Relaxed structures: I4/m Ti5Se4(110) on P-4m2 AlInAs2(100) [zincblende (110)]

5 cells of Ti5Se4(110) on 5 of AlInAs2(100), with [1-1-1] along [011]; the film is strained by +2.6% and +0.0% in the plane and −0.7% along its normal. The learned potential PET-MAD placed the film on the substrate, for up to three pairs of terminations. DFT then relaxed up to 6 Å on each side of the interface, with the rest of the substrate held and the rest of the film rigid, and the same atoms of each slab alone.

The interface (30 Al, 60 As, 30 In, 40 Se and 50 Ti atoms), relaxed in r2SCAN+rVV10:
210
Lattice="4.1398 5.8982 0 -12.4194 11.7964 0 0 0 50.4" pbc="T T F"
As -0.004 1.471 6.814
As -4.144 7.369 6.814
As -0.004 7.369 6.814
As -8.284 13.268 6.814
As -4.144 13.268 6.814
Al -2.074 2.555 7.557
Al -6.213 8.454 7.557
Al -2.074 8.454 7.557
Al -10.353 14.352 7.557
Al -6.213 14.352 7.557
In 0.002 0.035 9.046
In -4.138 5.933 9.046
In 0.002 5.933 9.046
In -8.278 11.831 9.046
In -4.138 11.831 9.046
As -2.07 4.321 9.225
As 2.07 4.321 9.225
As -10.349 10.22 9.225
As -6.209 10.22 9.225
As -2.07 10.22 9.225
As 0 1.577 11.211
As -4.14 7.475 11.211
As 0 7.475 11.211
As -8.28 13.373 11.211
As -4.14 13.373 11.211
Al -2.07 2.933 11.267
Al -6.21 8.831 11.267
Al -2.07 8.831 11.267
Al -10.35 14.729 11.267
Al -6.21 14.729 11.267
In 0 0 13.31
As -2.07 4.297 13.31
As 2.07 4.297 13.31
In -4.14 5.898 13.31
In 0 5.898 13.31
As -10.35 10.195 13.31
As -6.21 10.195 13.31
As -2.07 10.195 13.31
In -8.28 11.796 13.31
In -4.14 11.796 13.31
As 0 1.601 15.379
Al -2.07 2.949 15.379
Al 2.07 2.949 15.379
As -4.14 7.499 15.379
As 0 7.499 15.379
Al -6.21 8.847 15.379
Al -2.07 8.847 15.379
As -8.28 13.397 15.379
As -4.14 13.397 15.379
Al -6.21 14.746 15.379
In 0 0 17.449
As -2.07 4.297 17.449
As 2.07 4.297 17.449
In -4.14 5.898 17.449
In 0 5.898 17.449
As -10.35 10.195 17.449
As -6.21 10.195 17.449
As -2.07 10.195 17.449
In -8.28 11.796 17.449
In -4.14 11.796 17.449
As 0 1.601 19.519
Al -2.07 2.949 19.519
Al 2.07 2.949 19.519
As -4.14 7.499 19.519
As 0 7.499 19.519
Al -6.21 8.847 19.519
Al -2.07 8.847 19.519
As -8.28 13.397 19.519
As -4.14 13.397 19.519
Al -6.21 14.746 19.519
In 0 0 21.589
As -2.07 4.297 21.589
As 2.07 4.297 21.589
In -4.14 5.898 21.589
In 0 5.898 21.589
As -10.35 10.195 21.589
As -6.21 10.195 21.589
As -2.07 10.195 21.589
In -8.28 11.796 21.589
In -4.14 11.796 21.589
As 0 1.601 23.659
Al -2.07 2.949 23.659
Al 2.07 2.949 23.659
As -4.14 7.499 23.659
As 0 7.499 23.659
Al -6.21 8.847 23.659
Al -2.07 8.847 23.659
As -8.28 13.397 23.659
As -4.14 13.397 23.659
Al -6.21 14.746 23.659
As -2.099 4.346 25.632
As 2.111 4.363 25.668
In -4.208 5.882 25.725
In -0.008 5.899 25.728
As -10.3 10.189 25.742
In -12.349 11.809 25.737
In -8.245 11.823 25.749
In -4.168 11.798 25.746
As -6.218 10.148 25.792
As -2.133 10.153 25.753
Al -2.063 2.968 27.641
As 0.089 1.754 27.673
Al 2.13 3.124 27.773
As -0.005 7.505 27.761
Al -2.137 8.734 27.801
As -8.245 13.516 27.81
As -4.203 7.337 27.927
Al -6.214 8.765 27.875
As -4.182 13.376 27.899
Al -6.187 14.845 27.876
In -4.136 5.209 29.543
In -8.266 11.574 29.493
In -4.112 11.444 29.647
As 2.157 4.519 29.747
As -1.913 3.956 29.802
In -0.028 0.464 29.907
In -0.095 5.957 29.904
As -10.486 10.374 29.874
As -2.204 9.76 30.039
As -6.277 10.023 30.022
Ti 2.802 5.197 32.171
Se -5.043 13.554 32.329
Se -5.833 6.581 32.385
Ti -10.242 9.989 32.44
Se -8.468 14.689 32.366
Se 0.519 4.016 32.54
Se -2.665 5.341 32.546
Ti -6.847 8.936 32.456
Ti -3.475 7.769 32.566
Ti -0.386 6.493 32.715
Se -7.983 11.157 33.134
Se 1.955 7.522 33.185
Se -4.575 10.013 33.183
Se -11.331 12.253 33.154
Se -1.252 8.824 33.279
Ti -3.689 12.231 34.117
Ti -7.036 13.372 34.098
Ti -10.382 14.503 34.127
Ti -1.35 3.893 34.245
Ti -4.59 5.165 34.208
Ti -5.392 7.894 34.63
Ti -8.712 9.023 34.591
Ti -7.947 16.058 34.582
Ti 1.189 5.423 34.665
Ti -2.156 6.708 34.724
Ti -0.522 1.046 35.047
Ti -6.303 10.555 35.027
Ti 0.366 8.192 35.15
Ti -2.971 9.425 35.104
Ti -9.616 11.69 35.051
Se -5.384 12.786 36.006
Se -8.704 13.92 36.02
Se 0.385 3.286 36.073
Se -2.942 4.536 36.131
Se -2.089 11.657 36.078
Ti 2.688 4.429 36.752
Ti -0.63 5.653 36.789
Ti -3.923 6.873 36.801
Ti -7.241 8.037 36.77
Se -8.235 10.412 36.842
Se -11.559 11.533 36.834
Ti -6.389 15.065 36.754
Se 1.716 6.826 36.87
Se -1.595 8.086 36.907
Se -4.928 9.261 36.869
Se 2.333 3.493 39.152
Se -0.979 4.672 39.152
Se -4.291 5.852 39.152
Ti 1.339 5.886 39.221
Ti -1.973 7.066 39.221
Ti -5.285 8.246 39.221
Ti -8.597 9.425 39.221
Se -3.463 12.93 39.152
Se -6.775 14.109 39.152
Ti -7.769 16.503 39.221
Se -0.496 1.138 39.946
Se 0.332 8.216 39.946
Se -2.98 9.396 39.946
Se -6.291 10.575 39.946
Se -9.603 11.755 39.946
Ti 0.404 3.368 40.933
Ti -2.908 4.548 40.933
Ti -2.08 11.626 40.933
Ti -5.392 12.805 40.933
Ti -8.704 13.985 40.933
Ti 2.847 4.889 41.343
Ti -0.465 6.069 41.343
Ti -3.777 7.248 41.343
Ti -7.089 8.428 41.343
Ti -6.261 15.506 41.343
Ti 1.986 7.61 41.863
Ti -1.326 8.789 41.863
Ti -4.638 9.969 41.863
Ti -7.95 11.149 41.863
Ti -11.262 12.328 41.863
Se -1.258 3.926 42.854
Se -4.569 5.105 42.854
Se -3.742 12.183 42.854
Se -7.053 13.363 42.854
Se -10.365 14.543 42.854
Ti 1.04 5.077 43.285
Ti -2.272 6.256 43.285
Ti -5.584 7.436 43.285
Ti -8.896 8.615 43.285
Ti -8.068 15.693 43.285
Se 3.347 6.245 43.611
Se 0.035 7.425 43.611
Se -3.277 8.605 43.611
Se -6.589 9.784 43.611
Se -9.901 10.964 43.611

The strained slab of I4/m Ti5Se4(110) alone (40 Se and 50 Ti atoms), relaxed in r2SCAN+rVV10:
90
Lattice="4.1398 5.8982 0 -12.4194 11.7964 0 0 0 25.6" pbc="T T F"
Se 0.691 4.135 7.19
Se -2.621 5.314 7.19
Se -5.933 6.495 7.189
Se -5.105 13.572 7.19
Se -8.416 14.751 7.19
Ti 3.002 5.299 7.508
Ti -0.312 6.479 7.508
Ti -3.621 7.658 7.508
Ti -6.935 8.838 7.508
Ti -10.246 10.018 7.508
Se 1.984 7.619 7.941
Se -1.328 8.799 7.941
Se -4.64 9.978 7.941
Se -7.951 11.158 7.941
Se -11.263 12.338 7.941
Ti -1.266 3.921 8.936
Ti -4.579 5.1 8.936
Ti -3.75 12.178 8.936
Ti -7.062 13.358 8.936
Ti -10.374 14.538 8.936
Ti 1.202 5.49 9.446
Ti -2.11 6.67 9.446
Ti -5.422 7.849 9.446
Ti -8.734 9.029 9.446
Ti -7.906 16.107 9.446
Ti -0.493 1.132 9.863
Ti 0.335 8.209 9.863
Ti -2.977 9.389 9.863
Ti -6.288 10.569 9.863
Ti -9.6 11.749 9.863
Se 0.403 3.347 10.843
Se -2.909 4.526 10.843
Se -2.081 11.604 10.844
Se -5.392 12.784 10.843
Se -8.704 13.964 10.844
Ti 2.706 4.478 11.559
Ti -0.607 5.658 11.558
Ti -3.918 6.837 11.559
Ti -7.231 8.017 11.559
Ti -6.402 15.094 11.558
Se 1.713 6.879 11.657
Se -1.599 8.059 11.657
Se -4.911 9.238 11.657
Se -8.222 10.418 11.657
Se -11.534 11.598 11.657
Se 2.339 3.494 13.938
Se -0.973 4.674 13.938
Se -4.285 5.854 13.938
Se -3.457 12.931 13.938
Se -6.768 14.111 13.938
Ti 1.345 5.888 14.007
Ti -1.967 7.068 14.007
Ti -5.279 8.247 14.007
Ti -8.591 9.427 14.007
Ti -7.763 16.505 14.007
Se -0.49 1.14 14.732
Se 0.338 8.218 14.732
Se -2.974 9.398 14.732
Se -6.285 10.577 14.732
Se -9.597 11.757 14.732
Ti 0.41 3.37 15.719
Ti -2.902 4.55 15.719
Ti -2.074 11.627 15.719
Ti -5.386 12.807 15.719
Ti -8.698 13.987 15.719
Ti 2.853 4.891 16.129
Ti -0.459 6.07 16.129
Ti -3.771 7.25 16.129
Ti -7.083 8.43 16.129
Ti -6.255 15.508 16.129
Ti 1.992 7.612 16.649
Ti -1.32 8.791 16.649
Ti -4.632 9.971 16.649
Ti -7.944 11.15 16.649
Ti -11.256 12.33 16.649
Se -1.252 3.927 17.64
Se -4.563 5.107 17.64
Se -3.736 12.185 17.64
Se -7.047 13.365 17.64
Se -10.359 14.544 17.64
Ti 1.046 5.078 18.071
Ti -2.266 6.258 18.071
Ti -5.577 7.437 18.071
Ti -8.889 8.617 18.071
Ti -8.061 15.695 18.071
Se 3.353 6.247 18.397
Se 0.041 7.427 18.397
Se -3.271 8.607 18.397
Se -6.583 9.786 18.397
Se -9.895 10.966 18.397

The interface (30 Al, 60 As, 30 In, 40 Se and 50 Ti atoms), relaxed in r2SCAN+rVV10:
210
Lattice="4.1398 5.8982 0 -12.4194 11.7964 0 0 0 50.4" pbc="T T F"
As -2.072 4.077 6.89
As 2.068 4.077 6.89
As -10.351 9.975 6.89
As -6.212 9.975 6.89
As -2.072 9.975 6.89
In -4.142 5.458 7.545
In -0.002 5.458 7.545
In -8.281 11.357 7.545
In -4.142 11.357 7.545
In -8.281 17.255 7.545
As 0.001 1.6 9.136
Al -2.068 2.947 9.072
As -4.139 7.498 9.136
As 0.001 7.498 9.136
Al -6.208 8.846 9.072
Al -2.068 8.846 9.072
As -8.278 13.396 9.136
As -4.139 13.396 9.136
Al -10.348 14.744 9.072
Al -6.208 14.744 9.072
As -2.066 4.267 11.194
As 2.074 4.267 11.194
In -4.136 5.884 11.232
In 0.004 5.884 11.232
As -10.346 10.165 11.194
As -6.206 10.165 11.194
As -2.066 10.165 11.194
In -8.275 11.782 11.232
In -4.136 11.782 11.232
In -8.275 17.68 11.232
As 0 1.601 13.277
Al -2.07 2.949 13.277
Al 2.07 2.949 13.277
As -4.14 7.499 13.277
As 0 7.499 13.277
Al -6.21 8.847 13.277
Al -2.07 8.847 13.277
As -8.28 13.397 13.277
As -4.14 13.397 13.277
Al -6.21 14.746 13.277
In 0 0 15.347
As -2.07 4.297 15.347
As 2.07 4.297 15.347
In -4.14 5.898 15.347
In 0 5.898 15.347
As -10.35 10.195 15.347
As -6.21 10.195 15.347
As -2.07 10.195 15.347
In -8.28 11.796 15.347
In -4.14 11.796 15.347
As 0 1.601 17.417
Al -2.07 2.949 17.417
Al 2.07 2.949 17.417
As -4.14 7.499 17.417
As 0 7.499 17.417
Al -6.21 8.847 17.417
Al -2.07 8.847 17.417
As -8.28 13.397 17.417
As -4.14 13.397 17.417
Al -6.21 14.746 17.417
In 0 0 19.487
As -2.07 4.297 19.487
As 2.07 4.297 19.487
In -4.14 5.898 19.487
In 0 5.898 19.487
As -10.35 10.195 19.487
As -6.21 10.195 19.487
As -2.07 10.195 19.487
In -8.28 11.796 19.487
In -4.14 11.796 19.487
As 0 1.601 21.557
Al -2.07 2.949 21.557
Al 2.07 2.949 21.557
As -4.14 7.499 21.557
As 0 7.499 21.557
Al -6.21 8.847 21.557
Al -2.07 8.847 21.557
As -8.28 13.397 21.557
As -4.14 13.397 21.557
Al -6.21 14.746 21.557
In 0 0 23.627
As -2.07 4.297 23.627
As 2.07 4.297 23.627
In -4.14 5.898 23.627
In 0 5.898 23.627
As -10.35 10.195 23.627
As -6.21 10.195 23.627
As -2.07 10.195 23.627
In -8.28 11.796 23.627
In -4.14 11.796 23.627
Al -2.083 2.859 25.615
As 0.035 1.604 25.681
As -0.042 7.441 25.698
As -4.195 7.47 25.719
Al -2.107 8.79 25.663
Al -6.236 8.88 25.722
As -8.215 13.417 25.74
As -4.147 13.406 25.733
Al -10.299 14.746 25.688
Al -6.183 14.833 25.739
In -0.02 5.67 27.643
As -2.163 4.16 27.684
As 2.166 4.299 27.724
In -4.204 5.752 27.7
As -2.138 10.091 27.763
As -6.245 10.274 27.802
As -10.264 10.422 27.756
In -4.118 11.777 27.789
In -0.004 0.141 27.866
In -8.188 12.061 28.009
Al -2.196 2.404 29.381
Al -2.179 8.406 29.548
Al -6.196 8.642 29.619
Al -6.142 14.724 29.589
As -0.192 7.076 29.824
As -4.263 7.202 29.856
As -4.155 13.32 29.922
As 0.011 1.705 29.971
Al 2.062 3.229 29.971
As -8.243 13.615 30.188
Se -5.57 9.455 32.215
Se -2.06 8.403 32.309
Se -8.93 10.52 32.271
Ti -0.984 5.944 32.402
Ti -7.92 8.152 32.366
Se -12.158 11.654 32.388
Ti -7.151 15.138 32.355
Ti 2.055 4.678 32.494
Ti -4.416 7.077 32.488
Se 1.31 7.114 32.494
Se -3.358 4.802 33.024
Se -2.595 11.842 33.031
Se -0.172 3.58 33.123
Se -6.02 12.948 33.104
Se -9.406 14.132 33.218
Ti -3.558 9.649 34.021
Ti -6.934 10.74 34.036
Ti -0.135 8.492 34.091
Ti -10.23 11.862 34.057
Ti -0.977 1.33 34.187
Ti -2.593 6.912 34.499
Ti -6.018 8.079 34.491
Ti -9.38 9.181 34.52
Ti 0.626 5.7 34.599
Ti -8.5 16.225 34.611
Ti -5.074 5.385 34.927
Ti -4.283 12.414 34.933
Ti -1.823 4.163 35.001
Ti -7.642 13.537 35.001
Ti 1.409 2.956 35.08
Se -1.877 9.07 35.932
Se -5.22 10.198 35.922
Se 1.447 7.844 36.042
Se -8.555 11.307 35.96
Se -11.805 12.474 36.04
Ti -4.176 7.914 36.641
Se -3.18 5.536 36.736
Ti 2.414 5.481 36.706
Se -6.49 6.682 36.734
Ti -0.87 6.738 36.668
Ti -7.504 9.042 36.663
Ti -6.691 16.067 36.711
Se 0.085 4.309 36.807
Se -5.685 13.695 36.769
Se -9.02 14.854 36.819
Ti 0.472 5.262 39.134
Ti -2.839 6.442 39.134
Se 2.79 6.476 39.066
Ti -6.151 7.621 39.134
Se -0.522 7.656 39.066
Se -3.834 8.835 39.066
Se -7.146 10.015 39.066
Se -10.457 11.195 39.066
Ti -5.323 14.699 39.134
Ti -8.635 15.879 39.134
Se 1.479 2.932 39.86
Se -1.833 4.112 39.86
Se -5.145 5.291 39.86
Se -4.317 12.369 39.86
Se -7.629 13.549 39.86
Ti 1.408 7.78 40.847
Ti -1.904 8.96 40.847
Ti -5.216 10.139 40.847
Ti -8.528 11.319 40.847
Ti -11.84 12.499 40.847
Ti 2.276 5.08 41.257
Ti -1.036 6.259 41.257
Ti -4.347 7.439 41.257
Ti -7.659 8.618 41.257
Ti -6.831 15.696 41.257
Ti -0.174 3.538 41.777
Ti -3.486 4.718 41.777
Ti -2.658 11.796 41.777
Ti -5.97 12.976 41.777
Ti -9.282 14.155 41.777
Se -1.071 1.324 42.768
Se -0.243 8.402 42.768
Se -3.555 9.582 42.768
Se -6.867 10.761 42.768
Se -10.178 11.941 42.768
Ti 0.771 6.072 43.199
Ti -2.541 7.251 43.199
Ti -5.853 8.431 43.199
Ti -9.164 9.611 43.199
Ti -8.336 16.689 43.199
Se 1.776 3.723 43.525
Se -1.536 4.903 43.525
Se -4.847 6.082 43.525
Se -4.019 13.16 43.525
Se -7.331 14.34 43.525
